Relaxed structures: Zn2Si2As3Sb

In Zn2Si2As3Sb, every As atom was replaced by P or Bi. Each began in the structure of Zn2Si2As3Sb, and the atoms and the lattice relaxed within its symmetry.

Zn2Si2As3Sb (C2), relaxed in PBEsol (VASP):
{"group": "C2", "cell": {"a": 12.483, "b": 5.695, "c": 5.721, "beta": 116.61}, "sites": [["As", "2b", 0, 0.7581, 0.5], ["As", "4c", 0.2499, 0.2663, 0.7381], ["Sb", "2a", 0, 0.2679, 0], ["Si", "4c", 0.129, 0.5261, 0.3905], ["Zn", "4c", 0.131, 0, 0.8672]]}

Zn2Si2As3Sb (C2), relaxed in LDA (SIESTA):
{"group": "C2", "cell": {"a": 12.426, "b": 5.667, "c": 5.694, "beta": 116.66}, "sites": [["As", "2b", 0, 0.7574, 0.5], ["As", "4c", 0.25, 0.7677, 0.2616], ["Sb", "2a", 0, 0.2662, 0], ["Si", "4c", 0.1286, 0.526, 0.3886], ["Zn", "4c", 0.1314, 0.9998, 0.8655]]}

Zn2Si2P3Sb (C2), relaxed in PBEsol (VASP):
{"group": "C2", "cell": {"a": 12.032, "b": 5.503, "c": 5.549, "beta": 116.45}, "sites": [["P", "2b", 0, 0.7557, 0.5], ["P", "4c", 0.2499, 0.7689, 0.267], ["Sb", "2a", 0, 0.2669, 0], ["Si", "4c", 0.131, 0.5327, 0.3979], ["Zn", "4c", 0.1349, 0.9926, 0.8625]]}

Zn2Si2P3Sb (C2), relaxed in LDA (SIESTA):
{"group": "C2", "cell": {"a": 11.993, "b": 5.473, "c": 5.515, "beta": 116.45}, "sites": [["P", "2b", 0, 0.7566, 0.5], ["P", "4c", 0.25, 0.7689, 0.2658], ["Sb", "2a", 0, 0.2667, 0], ["Si", "4c", 0.1309, 0.5329, 0.3975], ["Zn", "4c", 0.1351, 0.992, 0.862]]}

Zn2Si2Bi3Sb (C2), relaxed in r2SCAN (GPAW):
{"group": "C2", "cell": {"a": 13.714, "b": 6.239, "c": 6.199, "beta": 116.55}, "sites": [["Bi", "2b", 0, 0.2377, 0.5], ["Bi", "4c", 0.2494, 0.7413, 0.7468], ["Sb", "2a", 0, 0.7261, 0], ["Si", "4c", 0.1244, 0.4912, 0.8764], ["Zn", "4c", 0.1202, 0.9803, 0.3569]]}

Zn2Si2Bi3Sb (C2), relaxed in LDA (SIESTA):
{"group": "C2", "cell": {"a": 13.597, "b": 6.211, "c": 6.146, "beta": 116.55}, "sites": [["Bi", "2b", 0, 0.2345, 0.5], ["Bi", "4c", 0.2485, 0.7447, 0.7435], ["Sb", "2a", 0, 0.7219, 0], ["Si", "4c", 0.1252, 0.49, 0.8744], ["Zn", "4c", 0.119, 0.9817, 0.3504]]}

Zn2Si2P3Sb (C2), held on the lattice of Zn2Si2As3Sb, relaxed in PBEsol (VASP):
{"group": "C2", "cell": {"a": 12.483, "b": 5.695, "c": 5.721, "beta": 116.61}, "sites": [["P", "2b", 0, 0.7513, 0.5], ["P", "4c", 0.2497, 0.768, 0.2696], ["Sb", "2a", 0, 0.2704, 0], ["Si", "4c", 0.1313, 0.532, 0.3979], ["Zn", "4c", 0.1328, 0.9945, 0.8614]]}

Zn2Si2P3Sb (C2), held on the lattice of Zn2Si2As3Sb, relaxed in LDA (SIESTA):
{"group": "C2", "cell": {"a": 12.425, "b": 5.667, "c": 5.694, "beta": 116.66}, "sites": [["P", "2b", 0, 0.7527, 0.5], ["P", "4c", 0.2498, 0.7684, 0.2681], ["Sb", "2a", 0, 0.2691, 0], ["Si", "4c", 0.131, 0.5323, 0.3969], ["Zn", "4c", 0.1334, 0.9938, 0.8607]]}
